Triclinic CsMgBeI5 from first principles

This crystal was modelled from CsBe2Cl5 (C2; itself a constructed crystal) by replacing 50% of the Be by Mg in an ordered pattern, then replacing Cl by I.

Method
HSE06: hybrid DFT (our DFT code), gave the structure
r2SCAN: meta-GGA DFT (our DFT code), relaxed for itself
PET-MAD-S 1.6: machine-learned potential, relaxed for itself

Computing times, on virtual CPUs of a shared AMD EPYC server
Method | k-points | One run
HSE06 (our DFT code) | 3×3×2 | 1.9 min on 1 CPU
r2SCAN (our DFT code) | 5×5×3 | 2.4 min on 1 CPU
MS2 (VASP) | 5×5×3 | not given
TASK (GPAW) | 5×5×3 | not given
DD-RSH-CAM (our DFT code) | 3×3×2 | 2.2 min on 1 CPU
HSE06+BSE (VASP) | 4×4×3 | not given
PET-MAD-S 1.6 | n/a | under 1 s on 1 CPU
One run is the wall time to compute the 8-atom cell from scratch, at fixed geometry with those k-points, plus any analysis of its bands, orbitals and charges, which differs between methods. One run of DD-RSH-CAM (our DFT code) leaves out the run for its permittivity. Semilocal runs correct the energies, forces and stresses of HSE06 (our DFT code) for a coarse k-mesh, and a single run's time leaves them out. The time of a method with +BSE in its name includes its semilocal bands and screening, but not the run whose gap it borrows.

Spin-orbit coupling is left out of the properties listed below, though the crystal holds I. The formation energy's elemental references include the I2 molecule. The HSE06 k-mesh is coarse, which can put its gap about 0.05 eV off.

Structure
{"space_group": "P1 (No. 1)", "abc_angstrom": [6.509, 7.044, 8.843], "angles": [96.06, 90.68, 117.1], "sites": [["Mg", "1a", 0.5146, 0.3264, 0.5857], ["Be", "1a", 0.1792, 0.6701, 0.403], ["I", "1a", 0.1001, 0.9747, 0.4756], ["I", "1a", 0.6685, 0.3254, 0.8665], ["I", "1a", 0.3619, 0.6876, 0.1735], ["I", "1a", 0.7981, 0.3584, 0.3529], ["I", "1a", 0.3856, 0.6516, 0.6264], ["Cs", "1a", 0.0209, 0.0058, 0.0163]]}

Properties
Method | Band gap (eV) | Formation energy (eV/atom) | Volume per atom (Å³) | Bulk modulus (GPa)
HSE06 | 4.80 | −1.209 | 44.76 | n/a
r2SCAN | 4.43 | −1.302 | 42.84 | n/a
PET-MAD-S 1.6 | n/a | −1.310 | 41.80 | 8

In HSE06 the gap is direct. TASK in the program GPAW disagrees on the band gap, giving 6.38 eV. The hybrid DD-RSH-CAM in our DFT code disagrees on the band gap, giving 6.21 eV. Excitons were added by the Bethe-Salpeter equation (HSE06+BSE, in VASP), on PBEsol bands moved rigidly to the gap of HSE06. The equation's k-mesh and limited bands can put its refractive index 5% off, or 10% near the absorption edge. HSE06's gap is often 1 to 3 eV too narrow in a wide-gap crystal, and about 1 eV in a thin film, which puts the excitons too low by as much, and an index up to 15% too high. In HSE06+BSE, the mean refractive index at 589 nm is 2.04.

Stability
At 0 K, HSE06 finds no imaginary vibration at the zone centre, though PBEsol in our DFT code finds a vibration that is very soft or unstable.